Relaxed structures from a DFT study of an O vacancy near the interface of amorphous SiO2 on amorphous InGaZnO4

They can include metastable forms and reference structures, such as a clean host or a free molecule. Learned potentials proposed many of the starting structures, and made any amorphous part.

A periodic cell (Ga40In40O299Si70Zn40, charge +1, net moment 1 μB), relaxed in HSE06:
489
Lattice="11 11 0 -11 11 0 0 0 26.3236" pbc="T T T"
O -6.23 10.324 0.019
O 4.761 10.319 0.01
Si -1.684 10.077 0.095
Si 9.316 10.089 0.082
O -3.374 9.973 0.186
O 7.625 9.969 0.172
O -1.231 11.546 0.409
O 9.753 11.561 0.398
O -4.274 12.899 0.41
O 6.715 12.908 0.412
O 1.554 7.495 0.519
Zn -2.14 13.152 0.549
O 1.567 18.501 0.524
Zn -2.158 2.161 0.595
Zn 0.431 5.811 0.605
O -6.338 14.758 0.562
O 4.642 14.769 0.567
Zn 0.444 16.814 0.573
O 2.18 2.506 0.737
Ga -4.721 11.162 0.731
Ga 6.278 11.165 0.701
O 2.163 13.506 0.713
O -8.848 10.455 0.827
O 2.137 10.454 0.806
In -5.607 5.812 0.911
In 5.401 5.799 0.913
O -1.478 6.053 1.006
O -1.461 17.058 0.978
O -4.356 7.47 1.125
O 6.654 7.456 1.103
O -1.005 9.043 1.171
O -0.99 20.059 1.155
In -2.373 18.616 1.847
In -2.39 7.608 1.885
Ga 0.927 8.724 1.91
Ga 0.942 19.733 1.913
Zn 3.002 3.879 1.984
Zn 3.008 14.878 1.965
O -1.929 14.223 2.146
O -1.931 3.216 2.192
O 1.059 4.738 2.205
In -9.079 12.01 2.211
In 1.897 12.012 2.182
O 1.058 15.739 2.178
O -4.951 10.788 2.495
O 6.042 10.8 2.463
O 4.317 5.404 2.674
Zn 4.602 9.405 2.692
O 4.332 16.429 2.679
O 2.711 8.472 2.836
Zn -6.381 9.394 2.753
Ga -0.298 14.609 2.845
Ga -0.298 3.608 2.877
O -8.266 8.474 2.854
O -0.015 7.484 3.092
O -10.242 10.264 3.129
O 0.74 10.26 3.117
O -0.014 18.497 3.086
O -4.989 13.826 3.218
O 6.004 13.861 3.19
O 0.474 2.018 3.345
O 3.503 10.952 3.332
O 0.445 13.008 3.311
O -7.488 10.944 3.384
Zn -3.13 13.463 3.398
O 3.126 13.545 3.434
O -7.848 13.54 3.458
Zn 7.863 13.504 3.479
O 8.17 8.568 3.623
Zn 3.664 7 3.733
O -2.825 8.56 3.672
Zn 7.414 10.319 3.822
Ga -5.451 15.501 3.794
Ga 5.56 15.53 3.799
Zn 3.675 18.003 3.771
Zn 0.812 5.909 3.913
Zn -3.586 10.308 3.868
O -3.988 16.603 3.885
Zn 0.813 16.91 3.88
O -3.977 5.631 3.953
In -5.966 12.207 4.05
In 5.027 12.225 3.989
Ga 2.237 9.864 4.146
O 5.14 8.229 4.218
Ga -8.762 9.846 4.175
O 8.561 11.845 4.236
O -2.447 11.857 4.244
O -5.851 8.231 4.305
O -0.637 4.532 4.505
O -0.635 15.516 4.484
In -0.361 0.617 4.656
In -0.365 11.628 4.654
Zn 6.842 7.411 4.786
In -1.02 8.171 4.775
In -1.055 19.164 4.766
Zn -4.14 7.413 4.881
O 2.415 17.138 4.94
O 2.432 6.153 4.961
O 6.169 10.921 5.24
Ga -8.456 13.204 5.175
Ga 2.553 13.209 5.163
O -4.817 10.913 5.299
In -2.581 15.942 5.32
In -2.582 4.949 5.39
O -9.266 11.564 5.431
O 1.732 11.567 5.392
O -6.229 15.585 5.463
O 4.761 15.582 5.459
O 7.309 14.169 5.596
O -8.394 9.012 5.731
O 2.661 9.038 5.697
O -0.438 9.849 5.719
O -3.719 14.196 5.658
O -0.478 20.84 5.717
O -2.363 6.96 5.841
O -2.434 17.952 5.786
Zn 5.06 9.367 5.916
O -6.764 12.886 5.946
O 4.247 12.877 5.893
Zn -5.924 9.326 6.007
O 0.244 7.038 6.115
O 0.169 18.008 6.103
O 1.856 3.573 6.245
O -0.901 1.86 6.308
Zn -0.134 3.649 6.319
Ga 3.152 4.964 6.283
O -0.905 12.861 6.32
O 1.863 14.559 6.264
Zn -0.141 14.655 6.326
Ga 3.148 15.98 6.288
In 7.918 12.237 6.351
In -3.09 12.266 6.37
Ga 1.959 7.54 6.512
Ga 1.87 18.521 6.524
Ga 5.657 14.534 6.736
Ga -5.365 14.522 6.759
O 6.197 7.981 6.878
O -4.734 7.97 6.987
In 2.008 10.491 7.243
O -1.525 4.793 7.293
In -9.002 10.486 7.276
O -1.594 15.786 7.258
O 3.204 6.446 7.417
O 2.983 17.379 7.45
Ga -0.953 6.635 7.493
O -2.806 10.532 7.474
O 8.129 10.493 7.462
Ga -0.999 17.61 7.508
Zn -0.948 9.83 7.589
O -6.763 10.162 7.577
O 4.261 10.155 7.554
Ga 4.503 11.98 7.632
O 6.125 12.85 7.597
Zn -0.997 20.829 7.589
O -4.394 4.919 7.672
Ga -6.498 11.979 7.684
O -4.884 12.859 7.655
O -4.532 15.919 7.786
Ga 7.494 8.803 7.887
Ga -3.439 8.863 7.924
O -7.051 14.931 7.903
O 3.996 14.893 7.893
Zn 5.282 6.642 7.996
O 1.654 8.607 8.173
O 2.744 12.261 8.172
O -1.806 19.107 8.239
O 1.573 19.615 8.195
Zn -0.641 1.661 8.33
O -1.746 8.127 8.269
O -8.254 12.263 8.282
Zn -0.647 12.647 8.338
Zn -5.276 6.628 8.396
O -10.704 10.975 8.438
O 8.48 13.232 8.445
Ga 2.389 14.022 8.437
Ga 2.4 3.048 8.496
O 0.331 10.969 8.453
O -2.531 13.235 8.479
Ga -3.022 4.037 8.601
Ga -3.061 15.046 8.584
O 0.441 6.138 8.745
O 0.554 14.244 8.738
O 0.567 3.244 8.764
O 0.367 17.149 8.773
In 2.309 6.999 9.431
Ga 6.798 12.505 9.389
In 2.298 17.968 9.401
O -6.634 7.635 9.493
O 4.422 7.606 9.527
Ga -4.183 12.504 9.457
O 6.835 9.091 9.599
O -4.13 9.165 9.621
Ga -0.203 4.69 9.651
In -6.242 9.609 9.731
In 4.75 9.616 9.683
O -5.953 11.698 9.704
O 5.028 11.713 9.667
Ga -0.201 15.671 9.66
Zn 4.822 15.088 9.81
O -2.037 4.914 9.917
O 6.621 14.322 9.924
Zn -6.114 15.208 9.859
O -2.04 15.926 9.864
Zn 0.915 9.678 10.002
O -4.37 14.298 10.017
Zn 0.884 20.609 9.972
O 3.115 14.02 10.237
O -7.839 14.069 10.275
O -4.69 6.152 10.429
O 3.453 5.615 10.63
O 3.502 16.56 10.567
O -8.166 10.094 10.711
O 2.861 10.125 10.734
O 10.27 10.334 10.831
O -0.715 10.4 10.847
O 7.646 11.743 10.83
O -4.738 16.876 10.817
In 8.301 9.737 10.877
In -2.671 9.763 10.938
In -7.914 12.109 10.855
O -3.379 11.795 10.966
In 3.162 12.125 10.985
O 1.374 8.024 11.107
O 1.383 18.981 11.103
Ga -3.06 5.837 11.219
Ga -2.991 16.756 11.248
O 0.533 4.984 11.322
Ga -6.211 6.729 11.315
O 0.55 15.964 11.325
O -1.242 2.514 11.427
Ga 4.776 6.734 11.392
O -1.239 13.544 11.464
Zn 2.392 15.276 11.527
Zn 2.366 4.283 11.554
O -2.018 7.264 11.693
O -1.989 18.187 11.732
Ga -0.451 0.89 11.816
In 7.735 13.666 11.813
O 1.26 1.553 11.932
Ga -0.417 11.928 11.867
In -3.264 13.76 11.896
O 1.288 12.603 11.99
O -6.25 8.488 12.053
O 4.717 8.476 12.099
In 0.094 6.92 12.338
O 5.72 13.49 12.346
In 0.154 17.879 12.373
Zn -0.414 3.832 12.615
O -3.406 4.634 12.574
Zn -0.355 14.819 12.641
In -8.309 8.928 12.707
In 2.676 8.944 12.744
O -5.213 13.715 12.694
O -3.427 9.49 12.841
O 7.562 9.464 12.797
O -7.37 12.13 12.893
O 3.62 12.111 13.055
O 4.572 16.708 13.072
O 4.448 5.725 13.191
O 9.92 11.028 13.394
O -1.075 11.062 13.424
O 2.2 17.864 13.399
O 2.392 4.174 13.498
O 2.08 6.908 13.468
Zn -2.492 7.898 13.547
Ga -5.24 9.184 13.524
Ga 5.75 9.185 13.542
Si 5.126 12.529 13.534
O 2.46 15.172 13.46
Zn -2.467 18.918 13.532
O -5.06 11.145 13.635
Si -5.94 12.491 13.564
O -0.74 5.488 13.656
O -0.605 8.407 13.691
O 5.935 11.119 13.666
Zn -3.082 11.241 13.735
O -0.798 16.469 13.66
O -0.564 19.388 13.694
O -9.621 10.182 13.751
O 1.36 10.164 13.768
Zn 7.908 11.186 13.756
In 1.881 1.905 13.948
Si 2.973 5.655 13.941
In 5.961 15.22 13.894
Si 3.129 16.621 13.901
In 1.94 13.035 14.008
O -2.739 13.141 14.037
O 8.223 13.083 13.997
O -0.143 2.641 14.115
Si -0.155 20.885 14.14
Si -0.173 9.889 14.156
O -0.101 13.675 14.174
In -5.647 15.121 14.307
O -4.345 7.757 14.407
O 6.686 7.768 14.433
O -6.909 9.249 14.498
O 4.081 9.219 14.526
O 5.114 13.535 14.768
O -6.256 13.283 14.921
Si -1.528 2.528 14.956
Si -1.488 13.556 15.012
Si -1.237 5.437 15.188
Si -1.2 16.454 15.228
O -4.407 16.208 15.334
O -2.338 6.631 15.403
O -1.899 4.006 15.516
O -4.634 5.3 15.521
O 3.396 5.59 15.523
O 3.439 16.632 15.486
O -2.286 17.663 15.46
Si -3.985 6.724 15.622
O -1.833 15.024 15.607
Si -3.936 17.689 15.592
O -0.645 10.019 15.715
O -0.63 21.028 15.697
O -8.996 12.949 15.926
O 2.132 12.979 15.978
Si -6.926 9.687 16.076
Si 4.071 9.686 16.092
O 0.102 16.706 16.126
O -1.284 1.538 16.204
O 0.026 5.666 16.154
O -1.252 12.537 16.234
O -5.597 10.579 16.288
O 5.389 10.594 16.287
O -8.236 10.504 16.509
O 2.761 10.492 16.544
O -3.096 10.79 16.5
O 7.898 10.76 16.464
Si 9.504 11.002 16.649
Si -1.488 11.003 16.674
O 6.616 7.216 17.041
O -4.323 7.396 17.045
O -6.556 14.794 17.041
Si 3.618 16.115 17.016
Si 3.527 5.114 17.081
O -6.761 8.436 17.064
O 4.263 8.434 17.076
Si -8.563 11.987 17.112
O 4.412 14.734 17.071
Si 2.489 11.984 17.16
Si -4.488 11.196 17.259
Si 6.52 11.186 17.251
O -4.71 12.798 17.383
O 6.323 12.781 17.409
O 2.125 15.959 17.64
Si 0.612 16.52 17.637
O 2.041 4.89 17.666
Si 0.531 5.489 17.661
Si -5.718 7.5 17.864
Si 5.256 7.46 17.881
Si -6.056 13.536 17.928
O 4.366 6.122 18.019
O 3.804 12.411 18.02
O -7.258 12.471 17.961
Si 4.974 13.524 17.951
O 4.484 17.11 17.962
O -1.056 10.751 18.197
O 9.92 10.751 18.177
O -9.737 11.902 18.215
O 1.288 11.916 18.236
O 0.55 6.976 18.297
O 0.578 18.003 18.287
O -0.462 4.538 18.509
O -0.383 15.549 18.474
O 6.481 10.523 18.724
O -4.546 10.573 18.748
Si -0.083 0.69 19.047
Si -0.064 11.705 19.059
O -0.92 2.051 19.289
O -5.254 8.101 19.302
O 5.77 8.064 19.297
O -0.901 13.072 19.272
O -5.688 14.092 19.404
O 5.361 14.09 19.423
O 2.583 8.097 19.596
O 2.602 19.122 19.604
Si 1.14 7.376 19.733
Si -0.643 14.582 19.743
Si 1.166 18.385 19.726
Si -0.682 3.558 19.776
Si -5.134 9.616 19.901
Si 5.874 9.589 19.884
O 4.341 9.936 20.29
O -6.658 9.969 20.334
O 3.105 3.999 20.467
O 0.161 8.401 20.502
O -10.726 11.017 20.459
O 0.274 11.036 20.479
O 3.128 14.989 20.458
O 0.173 19.387 20.51
O 1.335 6.027 20.586
O 1.373 17.029 20.563
O 0.637 3.521 20.693
O -1.911 4.077 20.71
O 0.658 14.528 20.683
Si -6.312 14.837 20.677
Si 4.71 14.842 20.676
O -1.883 15.109 20.665
Si 3.327 8.817 20.847
O 5.254 5.346 20.86
Si -7.667 8.832 20.867
O 5.26 16.356 20.869
Si 1.757 4.572 21.113
Si 1.784 15.575 21.098
O -4.271 9.771 21.246
O 6.712 9.765 21.242
Si 0.613 9.723 21.336
Si 0.612 20.717 21.335
O -6.942 7.664 21.739
O 4.05 7.652 21.723
O -8.817 9.584 21.715
O 2.188 9.582 21.697
O -6.026 13.989 22.017
O 4.98 14.002 22.027
Si -5.988 6.405 22.071
Si 5.006 6.396 22.062
Si -2.173 14.968 22.25
Si -2.184 3.95 22.297
O 6.469 6.946 22.418
O -4.524 6.953 22.43
O -3.452 14.032 22.512
O 7.548 14.007 22.571
O 1.901 4.715 22.708
O -0.156 9.796 22.732
O 1.915 15.729 22.694
O -0.172 20.811 22.721
O -2.096 8.025 22.84
Si -4.229 10.36 22.771
Si 6.752 10.355 22.766
O -2.11 19.039 22.824
O -4.902 11.826 22.87
O 6.067 11.815 22.875
O -0.841 3.427 23.023
O -2.47 5.4 23.014
Si -4.874 13.422 22.988
Si 6.108 13.412 23.008
O -0.839 14.434 22.984
O -2.458 16.413 22.977
O -2.647 10.593 23.075
O 8.332 10.601 23.07
Si -3.146 6.872 23.219
Si -3.147 17.874 23.199
O 4.355 5.561 23.316
O 4.363 16.571 23.328
Si -1.559 9.458 23.405
Si 9.427 9.47 23.394
O -4.884 9.364 23.835
O 6.104 9.35 23.828
Si 2.912 5.064 23.9
Si 2.916 16.071 23.896
O -5.202 13.882 24.511
O 5.763 13.868 24.527
Si -0.434 3.462 24.593
Si -0.433 14.462 24.553
O 2.366 6.353 24.728
O 2.364 17.356 24.731
O 2.968 3.707 24.797
O -3.416 6.92 24.827
O 0.731 13.376 24.815
O 2.963 14.708 24.787
O -3.414 17.909 24.807
O 0.733 2.38 24.852
O -1.319 9.405 24.992
O -1.324 20.415 24.979
O -8.166 9.1 25.079
O 2.831 9.09 25.073
O -8.021 11.934 25.119
O 2.974 11.93 25.1
O -0.113 4.953 25.185
O -0.113 15.949 25.157
O -1.867 3.199 25.341
O -1.867 14.193 25.299
Si 2.247 2.38 25.44
Si 2.24 13.376 25.418
In -2.304 5.281 25.65
In 6.192 8.446 25.617
In -4.805 8.459 25.627
In -2.297 16.277 25.631
Si 2.752 7.583 25.709
Si 2.758 18.59 25.706
Si -7.833 10.492 25.889
Si 3.158 10.488 25.874
Si -5.039 14.215 26.083
Si 5.942 14.219 26.091
O -6.688 7.292 26.176
O 4.304 7.285 26.19
O -4.137 4.562 26.306
O -4.117 15.555 26.31

A periodic cell (Ga40In40O299Si70Zn40), relaxed in HSE06:
489
Lattice="11 11 0 -11 11 0 0 0 26.3236" pbc="T T T"
O -6.246 10.314 0.046
O 4.764 10.318 0.025
Si -1.689 10.078 0.087
Si 9.312 10.083 0.085
O -3.38 9.965 0.183
O 7.622 9.962 0.176
O -1.255 11.554 0.389
O 9.745 11.556 0.404
O -4.297 12.897 0.36
O 6.714 12.892 0.403
O 1.577 7.484 0.539
O -6.351 14.766 0.547
O 1.578 18.483 0.532
Zn 0.447 5.805 0.609
Zn -2.165 13.156 0.586
Zn 8.838 13.157 0.607
O 4.647 14.755 0.559
Zn 0.45 16.804 0.596
O 2.187 2.494 0.749
Ga -4.725 11.164 0.726
Ga 6.277 11.154 0.728
O 2.172 13.489 0.735
O -8.873 10.44 0.833
O 2.144 10.442 0.83
In -5.593 5.795 0.919
In 5.414 5.793 0.931
O -1.457 6.051 1.017
O -1.455 17.043 1.012
O -4.324 7.443 1.111
O 6.684 7.439 1.111
O -0.99 9.051 1.158
O -0.987 20.052 1.15
In -2.361 7.614 1.893
Ga 0.956 8.731 1.93
In -2.349 18.61 1.89
Ga 0.962 19.739 1.919
Zn 3.023 3.872 2.003
Zn 3.013 14.869 1.985
O -1.926 3.216 2.2
O 1.071 4.729 2.205
In -9.077 12.006 2.228
In 1.916 12.003 2.22
O -1.936 14.205 2.188
O 1.066 15.724 2.187
O -4.932 10.806 2.493
O 6.063 10.779 2.49
O 4.353 5.4 2.697
Zn -6.365 9.41 2.745
O 4.345 16.403 2.679
Zn 4.626 9.394 2.763
Ga -0.292 3.608 2.888
O -8.27 8.479 2.858
O 2.732 8.469 2.868
Ga -0.296 14.599 2.866
O -0.008 7.495 3.106
O -10.229 10.267 3.148
O 0.766 10.263 3.136
O -0.012 18.5 3.087
O -4.98 13.84 3.221
O 6.018 13.831 3.205
O 0.47 2.012 3.346
O 0.452 13 3.338
O 3.519 10.943 3.375
O -7.478 10.952 3.371
O -7.841 13.546 3.484
Zn -3.116 13.487 3.502
O 3.143 13.538 3.459
Zn 7.886 13.501 3.506
O -2.811 8.57 3.664
O 8.189 8.556 3.668
Zn 3.686 17.997 3.746
Zn 3.685 6.992 3.769
Ga -5.418 15.51 3.835
Ga 5.583 15.507 3.802
O -3.956 5.611 3.932
Zn 0.829 5.911 3.903
Zn -3.578 10.314 3.886
Zn 7.429 10.306 3.875
Zn 0.817 16.91 3.89
In 5.056 12.201 4.035
O -3.955 16.613 3.96
In -5.95 12.214 4.055
Ga -8.742 9.854 4.188
Ga 2.244 9.856 4.19
O -5.843 8.22 4.253
O 5.159 8.21 4.279
O -2.434 11.843 4.289
O 8.582 11.838 4.264
O -0.623 4.542 4.512
O -0.614 15.527 4.49
In -0.333 0.622 4.687
In -0.353 11.624 4.695
Zn -4.149 7.405 4.848
In -1.031 8.157 4.803
In -1.02 19.178 4.788
Zn 6.862 7.402 4.878
O 2.438 17.132 4.924
O 2.438 6.136 4.954
Ga -8.4 13.212 5.216
Ga 2.595 13.201 5.194
O -4.843 10.89 5.291
O 6.171 10.881 5.28
In -2.573 4.972 5.415
O -9.22 11.574 5.449
O 1.761 11.571 5.43
In -2.549 15.951 5.399
O -6.204 15.586 5.5
O 4.801 15.577 5.466
O -3.681 14.179 5.63
O 7.339 14.177 5.597
O -8.292 9.022 5.732
O 2.673 9.015 5.733
O -0.361 9.818 5.719
O -0.358 20.829 5.729
O -2.408 6.983 5.841
O 4.288 12.88 5.935
O -2.375 17.977 5.859
Zn -5.949 9.316 5.991
Zn 5.058 9.311 5.998
O -6.714 12.883 5.976
O 0.217 18.03 6.113
O 0.206 7 6.151
O -0.868 1.897 6.311
O 1.901 3.563 6.301
Zn -0.093 3.686 6.325
Ga 3.179 4.991 6.313
O -0.899 12.883 6.336
O 1.912 14.559 6.293
Zn -0.094 14.669 6.333
Ga 3.188 15.998 6.274
In -3.078 12.273 6.426
In 7.954 12.273 6.377
Ga 1.905 7.541 6.539
Ga 1.914 18.547 6.526
Ga -5.321 14.531 6.792
Ga 5.685 14.53 6.765
O -4.758 7.945 6.928
O 6.266 7.945 6.946
O -1.512 4.795 7.311
In -8.898 10.511 7.293
In 2.07 10.497 7.284
O 8.274 10.494 7.348
O -1.494 15.785 7.255
O -2.757 10.467 7.36
O 3.032 17.396 7.432
O 2.993 6.385 7.471
Ga -0.96 17.621 7.525
Ga -0.913 6.611 7.595
Zn -0.899 9.823 7.594
O -6.701 10.186 7.615
O 4.281 10.17 7.596
O 6.192 12.855 7.639
Zn -0.872 20.829 7.614
O -4.343 4.913 7.682
Ga -6.39 11.996 7.746
Ga 4.573 11.984 7.691
O -4.808 12.903 7.711
Ga -3.426 8.827 7.824
Ga 7.577 8.876 7.819
O -4.391 15.891 7.78
O -6.987 14.919 7.94
O 4.047 14.912 7.904
O 1.601 8.623 8.199
O 2.807 12.278 8.243
O 1.617 19.636 8.182
Zn -0.585 1.675 8.312
O -1.738 8.121 8.287
O -8.159 12.278 8.344
Zn -0.605 12.671 8.337
O -1.748 19.139 8.305
Zn -5.257 6.635 8.385
O -10.602 11.023 8.431
O 0.363 11.009 8.419
Ga 2.422 14.055 8.416
Ga 2.429 3.064 8.499
Zn 5.813 6.669 8.457
O 8.531 13.201 8.5
Ga -2.973 4.026 8.619
O -2.49 13.196 8.587
O 0.589 14.257 8.735
Ga -3.039 14.991 8.705
O 0.6 3.259 8.768
O 0.431 17.167 8.767
O 0.407 6.147 8.886
In 2.356 6.975 9.425
In 2.342 17.966 9.394
O -6.611 7.636 9.48
O 4.399 7.685 9.491
O -4.111 9.066 9.529
O 6.892 9.195 9.513
Ga 6.891 12.467 9.505
Ga -0.18 15.69 9.641
O 5.113 11.731 9.704
Ga -4.069 12.507 9.705
Ga -0.144 4.64 9.763
In -6.165 9.601 9.759
In 4.806 9.66 9.796
O -5.854 11.699 9.769
Zn -6.148 15.119 9.838
Zn 4.861 15.074 9.826
O -1.996 16.028 9.807
O 6.672 14.324 9.933
O -1.993 4.9 9.961
Zn 0.931 9.641 9.957
Zn 0.953 20.602 9.958
O -4.375 14.324 10.104
O 3.125 14.063 10.23
O -7.876 14.074 10.321
O -4.656 6.16 10.417
O -4.584 17.294 10.476
O 3.62 5.599 10.605
O 3.543 16.561 10.559
O -8.117 10.063 10.699
O 2.802 10.17 10.697
O -0.764 21.234 10.667
In 8.465 9.217 10.817
In -2.581 9.454 10.85
O -0.704 10.308 10.761
In -7.926 12.091 10.802
In 3.041 12.164 10.902
O -3.215 11.564 11.025
O 7.781 11.772 11.008
O 1.446 8.001 11.114
O 1.406 18.973 11.1
Ga -3.032 5.871 11.215
O -1.183 2.587 11.339
Ga -6.18 6.722 11.308
Ga 4.862 6.876 11.31
O 0.585 15.949 11.301
Ga -2.998 16.736 11.28
O 0.701 4.946 11.399
O -1.402 13.603 11.484
Ga -0.59 0.842 11.586
O -1.961 7.299 11.643
Zn 2.448 15.295 11.563
Zn 2.58 4.351 11.68
Ga -0.623 11.941 11.669
O -1.965 18.246 11.661
O 1.181 1.327 11.815
In 7.779 13.81 11.806
O 4.756 8.728 11.94
O 1.143 12.566 11.882
O -6.227 8.475 12.028
O 5.712 13.561 12.323
In -3.319 14.386 12.275
In 0.171 6.921 12.352
In 0.199 17.829 12.364
Zn -0.283 3.768 12.618
O -3.42 4.731 12.607
Zn -0.231 14.71 12.6
In -8.274 8.911 12.676
In 2.689 9.068 12.686
O -3.44 9.377 12.745
O 7.545 9.362 12.684
O -5.329 13.725 12.774
O -7.438 12.081 12.863
O 3.58 12.12 12.959
O 4.607 6.337 13.12
Zn 7.848 11.259 13.13
Zn -3.17 11.381 13.075
O 4.571 16.753 13.079
O 9.915 10.99 13.233
O -1.139 11.077 13.293
O 2.201 17.93 13.42
O 2.088 7.104 13.546
Ga -5.209 9.167 13.492
Ga 5.754 9.224 13.486
O -5.089 11.091 13.468
O 5.915 11.139 13.537
Si -5.995 12.415 13.547
Si 5.089 12.547 13.463
O 2.43 15.246 13.46
O 2.963 4.453 13.585
O -0.698 5.466 13.611
Zn -2.468 7.916 13.581
O -0.569 8.443 13.633
O -0.729 16.409 13.62
Zn -2.491 18.899 13.58
O -0.575 19.348 13.647
O -9.666 10.155 13.785
O 1.315 10.312 13.775
Si 3.241 6.054 13.932
In -9.323 12.319 13.881
O 8.243 13.059 13.867
In 5.899 15.218 13.889
Si 3.113 16.656 13.898
In 1.744 12.579 13.956
O -2.8 13.136 13.989
O -0.111 2.557 14.08
Si -0.251 9.956 14.08
Si -0.248 20.859 14.066
O -0.125 13.592 14.178
O -4.36 7.767 14.445
O 6.643 7.86 14.499
O -6.918 9.277 14.463
O 4.062 9.258 14.482
In -6.035 14.953 14.517
O 5.096 13.5 14.738
Si -1.541 2.471 14.866
O -6.289 13.007 15.002
Si -1.544 13.502 14.966
O -4.525 16.152 14.954
Si -1.246 5.398 15.127
Si -1.222 16.403 15.155
O -2.344 6.601 15.334
O -2.379 17.567 15.284
O -1.899 3.96 15.415
Si -4.042 17.577 15.445
O -4.632 5.271 15.518
O -1.866 14.987 15.546
O 3.44 16.696 15.485
O 3.58 5.92 15.554
Si -3.992 6.7 15.615
O -0.729 10.046 15.633
O -0.737 21.014 15.605
O -9.046 12.849 15.785
O 2.145 12.825 15.887
Si -6.914 9.679 16.049
O -1.344 1.507 16.141
O -0.015 5.634 16.13
Si 4.105 9.669 16.067
O 0.003 16.726 16.136
O 5.364 10.654 16.244
O -1.347 12.524 16.226
O -5.597 10.576 16.279
O -8.224 10.482 16.524
O 2.774 10.387 16.614
O 7.86 10.717 16.569
Si 9.448 10.981 16.612
O -3.127 10.73 16.654
Si -1.537 10.987 16.665
O -6.533 14.897 16.868
Si 3.559 5.257 17.049
O 6.602 6.905 16.987
O -6.737 8.407 17.009
O 4.417 8.401 17.003
Si -8.577 11.992 17.036
O 4.36 14.748 17.041
Si 3.587 16.143 17
O -4.302 7.332 17.068
Si 2.504 11.921 17.137
Si 6.479 11.223 17.247
Si -4.53 11.219 17.279
O -4.727 12.837 17.343
O 6.315 12.826 17.375
O 2.067 4.933 17.546
Si 0.526 5.458 17.619
O 2.083 15.986 17.603
Si 0.559 16.513 17.624
Si -6.074 13.61 17.812
Si 5.34 7.407 17.858
Si -5.714 7.486 17.85
O -7.302 12.59 17.852
Si 4.952 13.545 17.909
O 3.81 12.407 17.977
O 4.459 17.111 17.974
O 4.351 6.147 18.127
O -0.986 10.711 18.15
O 9.982 10.717 18.105
O -9.722 11.95 18.169
O 1.32 11.928 18.233
O 0.501 6.932 18.286
O 0.51 17.984 18.304
O -0.392 4.454 18.485
O -0.392 15.508 18.47
O 6.378 10.603 18.741
O -4.691 10.671 18.793
Si -0.054 0.66 18.996
Si -0.038 11.68 19.031
O 5.902 8.073 19.225
O -0.918 1.997 19.287
O -5.277 8.135 19.277
O -0.898 13.031 19.261
O -5.752 14.213 19.276
O 5.329 14.105 19.389
O 2.532 8.015 19.592
O 2.543 19.083 19.622
Si 1.071 7.333 19.729
Si -0.64 14.539 19.739
Si 1.101 18.354 19.743
Si -0.649 3.5 19.767
Si -5.207 9.638 19.909
Si 5.858 9.585 19.861
O 4.303 9.838 20.24
O -6.734 9.941 20.363
O -10.666 10.97 20.391
O 3.108 4.085 20.475
O 0.111 8.386 20.481
O 0.296 11.013 20.456
O 3.122 15.025 20.457
O 0.112 19.357 20.533
O 1.218 5.989 20.599
Si -6.309 14.869 20.627
O 1.299 17 20.585
O 0.667 3.453 20.696
O -1.877 4.041 20.689
O 0.664 14.483 20.682
Si 4.704 14.846 20.657
O -1.876 15.066 20.665
Si 3.291 8.742 20.827
O 5.32 5.341 20.868
Si -7.718 8.782 20.887
O 5.285 16.347 20.867
Si 1.729 4.563 21.129
Si 1.762 15.557 21.107
O -4.332 9.774 21.25
O 6.663 9.766 21.241
Si 0.594 9.697 21.318
Si 0.583 20.694 21.328
O -6.968 7.619 21.738
O 4.032 7.593 21.704
O 2.164 9.514 21.685
O -8.866 9.508 21.759
O -6 13.949 21.916
O 4.977 13.994 22.001
Si -5.991 6.38 22.076
Si 5.014 6.369 22.075
Si -2.181 3.929 22.274
Si -2.17 14.959 22.251
O -4.542 6.955 22.448
O 6.451 6.954 22.464
O -3.453 14.03 22.522
O 7.547 13.985 22.539
O 1.873 4.714 22.722
O -0.174 9.79 22.713
O 1.904 15.705 22.703
O -0.227 20.869 22.689
O -2.106 8.015 22.828
Si 6.708 10.348 22.769
Si -4.255 10.354 22.774
O -2.122 19.05 22.817
O -4.916 11.825 22.887
O 6.029 11.812 22.873
O -2.456 16.419 22.94
O -0.847 3.415 23.025
O -2.478 5.388 22.958
Si -4.887 13.424 22.961
Si 6.102 13.409 22.991
O -0.845 14.429 23.006
O -2.667 10.58 23.05
O 8.286 10.603 23.076
Si -3.145 6.852 23.205
Si -3.139 17.871 23.202
O 4.346 5.514 23.303
O 4.361 16.534 23.322
Si -1.576 9.451 23.392
Si 9.396 9.487 23.389
O 6.072 9.346 23.839
Si 2.901 5.046 23.907
O -4.898 9.364 23.851
Si 2.913 16.047 23.9
O -5.248 13.909 24.471
O 5.775 13.877 24.511
Si -0.441 3.455 24.596
Si -0.439 14.46 24.577
O 2.383 6.342 24.741
O 2.376 17.341 24.732
O 2.951 3.685 24.795
O -3.398 6.893 24.815
O 0.724 13.373 24.842
O 2.958 14.689 24.796
O -3.382 17.907 24.814
O 0.72 2.368 24.868
O -1.336 9.407 24.978
O -1.332 20.428 24.97
O -8.165 9.083 25.09
O 2.837 9.081 25.09
O -8.035 11.916 25.129
O 2.964 11.916 25.116
O -0.113 4.947 25.185
O -0.114 15.951 25.171
O -1.872 3.196 25.347
O -1.869 14.197 25.329
Si 2.235 13.363 25.44
Si 2.236 2.362 25.453
In -4.788 8.44 25.631
In 6.209 8.439 25.63
In -2.297 5.276 25.675
Si 2.769 7.574 25.724
In -2.293 16.278 25.663
Si 2.767 18.571 25.714
Si -7.844 10.475 25.904
Si 3.162 10.479 25.896
Si -5.062 14.22 26.05
Si 5.946 14.207 26.083
O -6.677 7.276 26.181
O 4.324 7.277 26.195
O -4.128 4.546 26.312
O -4.131 15.553 26.283
